Relaxed structures: P-3m1 MgBr2(0001) on F-43m BP(110)

7 cells of MgBr2(0001) on 6 of BP(110), with [1-100] along [1-10]; the film is strained by +1.5% and −3.3% in the plane and +1.1% along its normal. The learned potential PET-MAD placed the film on the substrate, for up to three pairs of terminations. DFT then relaxed up to 6 Å on each side of the interface, with the rest of the substrate held and the rest of the film rigid, and the same atoms of each slab alone.

The interface (84 B, 42 Br, 21 Mg and 84 P atoms), relaxed in r2SCAN+rVV10:
231
Lattice="-6.4021 0 0 -3.201 -13.5809 0 0 0 53.76" pbc="T T F"
P -6.402 -12.493 6.85
P -3.201 -12.493 6.85
P -6.402 -7.967 6.85
P -3.201 -7.967 6.85
P -6.402 -3.44 6.85
P -3.201 -3.44 6.85
B -8.002 -11.551 7.321
B -4.801 -11.551 7.321
B -8.002 -7.024 7.321
B -4.801 -7.024 7.321
B -4.801 -2.498 7.321
B -1.599 -2.498 7.321
B -6.402 -13.577 8.569
B -3.201 -13.577 8.569
P -8.002 -10.154 8.591
P -4.801 -10.154 8.591
B -6.402 -9.05 8.569
B -3.201 -9.05 8.569
P -4.801 -5.627 8.591
P -1.6 -5.627 8.591
B -6.402 -4.523 8.569
B -3.201 -4.523 8.569
P -4.801 -1.1 8.591
P -1.6 -1.1 8.591
P -6.401 -12.453 10.189
P -3.2 -12.453 10.189
B -8.002 -11.319 10.202
B -4.801 -11.319 10.202
P -6.401 -7.926 10.189
P -3.2 -7.926 10.189
B -8.002 -6.792 10.202
B -4.801 -6.792 10.202
P -6.401 -3.399 10.189
P -3.2 -3.399 10.189
B -4.801 -2.265 10.202
B -1.6 -2.265 10.202
P -8.003 -10.186 11.796
P -4.802 -10.186 11.796
B -6.402 -9.054 11.796
B -3.201 -9.054 11.796
P -4.802 -5.659 11.796
P -1.601 -5.659 11.796
B -6.402 -4.527 11.796
B -3.201 -4.527 11.796
P -4.802 -1.132 11.796
P -1.601 -1.132 11.796
B -3.201 0 11.796
B 0 0 11.796
P -6.402 -12.449 13.396
P -3.201 -12.449 13.396
B -8.003 -11.317 13.396
B -4.802 -11.317 13.396
P -6.402 -7.922 13.396
P -3.201 -7.922 13.396
B -4.802 -6.79 13.396
B -1.601 -6.79 13.396
P -6.402 -3.395 13.396
P -3.201 -3.395 13.396
B -4.802 -2.264 13.396
B -1.601 -2.264 13.396
P -8.003 -10.186 14.996
P -4.802 -10.186 14.996
B -6.402 -9.054 14.996
B -3.201 -9.054 14.996
P -4.802 -5.659 14.996
P -1.601 -5.659 14.996
B -6.402 -4.527 14.996
B -3.201 -4.527 14.996
P -4.802 -1.132 14.996
P -1.601 -1.132 14.996
B -3.201 0 14.996
B 0 0 14.996
P -6.402 -12.449 16.597
P -3.201 -12.449 16.597
B -8.003 -11.317 16.597
B -4.802 -11.317 16.597
P -6.402 -7.922 16.597
P -3.201 -7.922 16.597
B -4.802 -6.79 16.597
B -1.601 -6.79 16.597
P -6.402 -3.395 16.597
P -3.201 -3.395 16.597
B -4.802 -2.264 16.597
B -1.601 -2.264 16.597
P -8.003 -10.186 18.198
P -4.802 -10.186 18.198
B -6.402 -9.054 18.198
B -3.201 -9.054 18.198
P -4.802 -5.659 18.198
P -1.601 -5.659 18.198
B -6.402 -4.527 18.198
B -3.201 -4.527 18.198
P -4.802 -1.132 18.198
P -1.601 -1.132 18.198
B -3.201 0 18.198
B 0 0 18.198
P -6.402 -12.449 19.798
P -3.201 -12.449 19.798
B -8.003 -11.317 19.798
B -4.802 -11.317 19.798
P -6.402 -7.922 19.798
P -3.201 -7.922 19.798
B -4.802 -6.79 19.798
B -1.601 -6.79 19.798
P -6.402 -3.395 19.798
P -3.201 -3.395 19.798
B -4.802 -2.264 19.798
B -1.601 -2.264 19.798
P -8.003 -10.186 21.399
P -4.802 -10.186 21.399
B -6.402 -9.054 21.399
B -3.201 -9.054 21.399
P -4.802 -5.659 21.399
P -1.601 -5.659 21.399
B -6.402 -4.527 21.399
B -3.201 -4.527 21.399
P -4.802 -1.132 21.399
P -1.601 -1.132 21.399
B -3.201 0 21.399
B 0 0 21.399
P -6.402 -12.447 23
P -3.201 -12.446 23
B -8.003 -11.315 23.002
B -4.802 -11.315 23.001
P -6.402 -7.919 22.999
P -3.201 -7.919 23
B -4.802 -6.788 23.001
B -1.601 -6.788 23.001
P -6.403 -3.392 23
P -3.201 -3.393 23
B -4.802 -2.261 23.001
B -1.601 -2.261 23.001
P -8.003 -10.187 24.611
P -4.801 -10.187 24.61
B -6.402 -9.059 24.593
B -3.201 -9.058 24.594
P -4.802 -5.66 24.61
P -1.601 -5.66 24.61
B -6.402 -4.532 24.594
B -3.201 -4.532 24.594
P -4.802 -1.134 24.611
P -1.6 -1.134 24.611
B -6.402 -0.005 24.593
B -3.201 -0.006 24.593
P -6.402 -12.423 26.209
P -3.202 -12.426 26.212
B -8.004 -11.32 26.214
B -4.801 -11.32 26.214
P -6.403 -7.896 26.209
P -3.202 -7.897 26.211
B -4.802 -6.793 26.215
B -1.601 -6.793 26.214
P -6.402 -3.372 26.211
P -3.201 -3.37 26.211
B -4.803 -2.266 26.215
B -1.6 -2.267 26.215
B -6.402 -9.304 27.471
B -3.201 -9.304 27.476
B -6.401 -4.78 27.475
B -3.2 -4.777 27.474
B -6.403 -0.253 27.477
B -3.202 -0.249 27.471
P -8.002 -10.252 27.944
P -4.802 -10.252 27.945
P -4.798 -5.727 27.946
P -1.602 -5.726 27.945
P -4.8 -1.199 27.946
P -1.604 -1.199 27.945
Br -3.208 -11.766 31.236
Br -3.206 -7.878 31.218
Br -3.206 -3.987 31.219
Br -3.209 -0.093 31.239
Br -6.415 -9.795 31.268
Br -6.417 -5.929 31.279
Br -6.415 -2.063 31.26
Mg -4.261 -9.809 32.75
Mg -4.263 -5.931 32.746
Mg -4.268 -2.051 32.744
Mg -7.472 -11.751 32.762
Mg -7.473 -7.869 32.773
Mg -1.067 -3.988 32.772
Mg -1.062 -0.108 32.76
Br -5.32 -11.749 34.269
Br -8.529 -9.812 34.275
Br -5.312 -7.87 34.272
Br -2.131 -5.929 34.274
Br -5.311 -3.989 34.272
Br -2.129 -2.047 34.268
Br -5.319 -0.113 34.271
Br -7.559 -11.754 37.559
Br -4.358 -9.814 37.559
Br -7.559 -7.874 37.559
Br -4.358 -5.934 37.559
Br -1.157 -3.994 37.559
Br -4.358 -2.054 37.559
Br -1.157 -0.114 37.559
Mg -5.415 -11.754 39.072
Mg -8.617 -9.814 39.072
Mg -5.415 -7.873 39.072
Mg -2.215 -5.933 39.072
Mg -5.415 -3.993 39.072
Mg -2.215 -2.053 39.072
Mg -5.415 -0.113 39.072
Br -3.273 -11.754 40.583
Br -6.474 -9.814 40.583
Br -3.273 -7.874 40.583
Br -6.474 -5.934 40.583
Br -3.273 -3.994 40.583
Br -6.474 -2.054 40.583
Br -3.273 -0.114 40.583
Br -7.51 -11.76 43.885
Br -4.309 -9.819 43.885
Br -7.51 -7.879 43.885
Br -4.309 -5.939 43.885
Br -1.108 -3.999 43.885
Br -4.309 -2.059 43.885
Br -1.108 -0.119 43.885
Mg -5.365 -11.759 45.396
Mg -8.566 -9.819 45.396
Mg -5.365 -7.878 45.396
Mg -2.164 -5.938 45.396
Mg -5.365 -3.998 45.396
Mg -2.164 -2.058 45.396
Mg -5.365 -0.118 45.396
Br -3.216 -11.759 46.914
Br -6.417 -9.819 46.914
Br -3.216 -7.879 46.914
Br -6.417 -5.939 46.914
Br -3.216 -3.998 46.914
Br -6.417 -2.058 46.914
Br -3.216 -0.118 46.914

The strained slab of P-3m1 MgBr2(0001) alone (42 Br and 21 Mg atoms), relaxed in r2SCAN+rVV10:
63
Lattice="-6.4021 0 0 -3.201 -13.5809 0 0 0 28.8" pbc="T T F"
Br -3.21 -11.763 6.561
Br -6.412 -9.822 6.561
Br -3.211 -7.881 6.561
Br -6.413 -5.941 6.56
Br -3.212 -4.002 6.558
Br -6.413 -2.062 6.558
Br -3.211 -0.122 6.558
Mg -7.466 -11.761 8.079
Mg -4.266 -9.819 8.078
Mg -7.467 -7.88 8.08
Mg -4.266 -5.939 8.079
Mg -1.065 -3.999 8.075
Mg -4.267 -2.059 8.078
Mg -1.065 -0.12 8.076
Br -5.316 -11.762 9.588
Br -8.521 -9.824 9.588
Br -5.317 -7.882 9.589
Br -2.118 -5.942 9.589
Br -5.32 -4.001 9.586
Br -2.118 -2.063 9.585
Br -5.322 -0.123 9.587
Br -7.55 -11.761 12.887
Br -4.349 -9.821 12.887
Br -7.55 -7.881 12.887
Br -4.349 -5.941 12.887
Br -1.148 -4.001 12.887
Br -4.349 -2.061 12.887
Br -1.148 -0.12 12.887
Mg -5.407 -11.76 14.4
Mg -8.608 -9.82 14.4
Mg -5.407 -7.88 14.4
Mg -2.206 -5.94 14.4
Mg -5.407 -4 14.4
Mg -2.206 -2.06 14.4
Mg -5.407 -0.12 14.4
Br -3.264 -11.761 15.911
Br -6.465 -9.821 15.911
Br -3.264 -7.881 15.911
Br -6.465 -5.941 15.911
Br -3.264 -4 15.911
Br -6.465 -2.06 15.911
Br -3.264 -0.12 15.911
Br -7.502 -11.766 19.213
Br -4.301 -9.826 19.213
Br -7.502 -7.886 19.213
Br -4.301 -5.946 19.213
Br -1.099 -4.006 19.213
Br -4.301 -2.066 19.213
Br -1.099 -0.126 19.213
Mg -5.356 -11.765 20.725
Mg -8.557 -9.825 20.725
Mg -5.356 -7.885 20.725
Mg -2.155 -5.945 20.725
Mg -5.357 -4.005 20.725
Mg -2.155 -2.065 20.725
Mg -5.357 -0.125 20.725
Br -3.207 -11.766 22.242
Br -6.408 -9.826 22.242
Br -3.207 -7.885 22.242
Br -6.408 -5.945 22.242
Br -3.207 -4.005 22.242
Br -6.408 -2.065 22.242
Br -3.207 -0.125 22.242
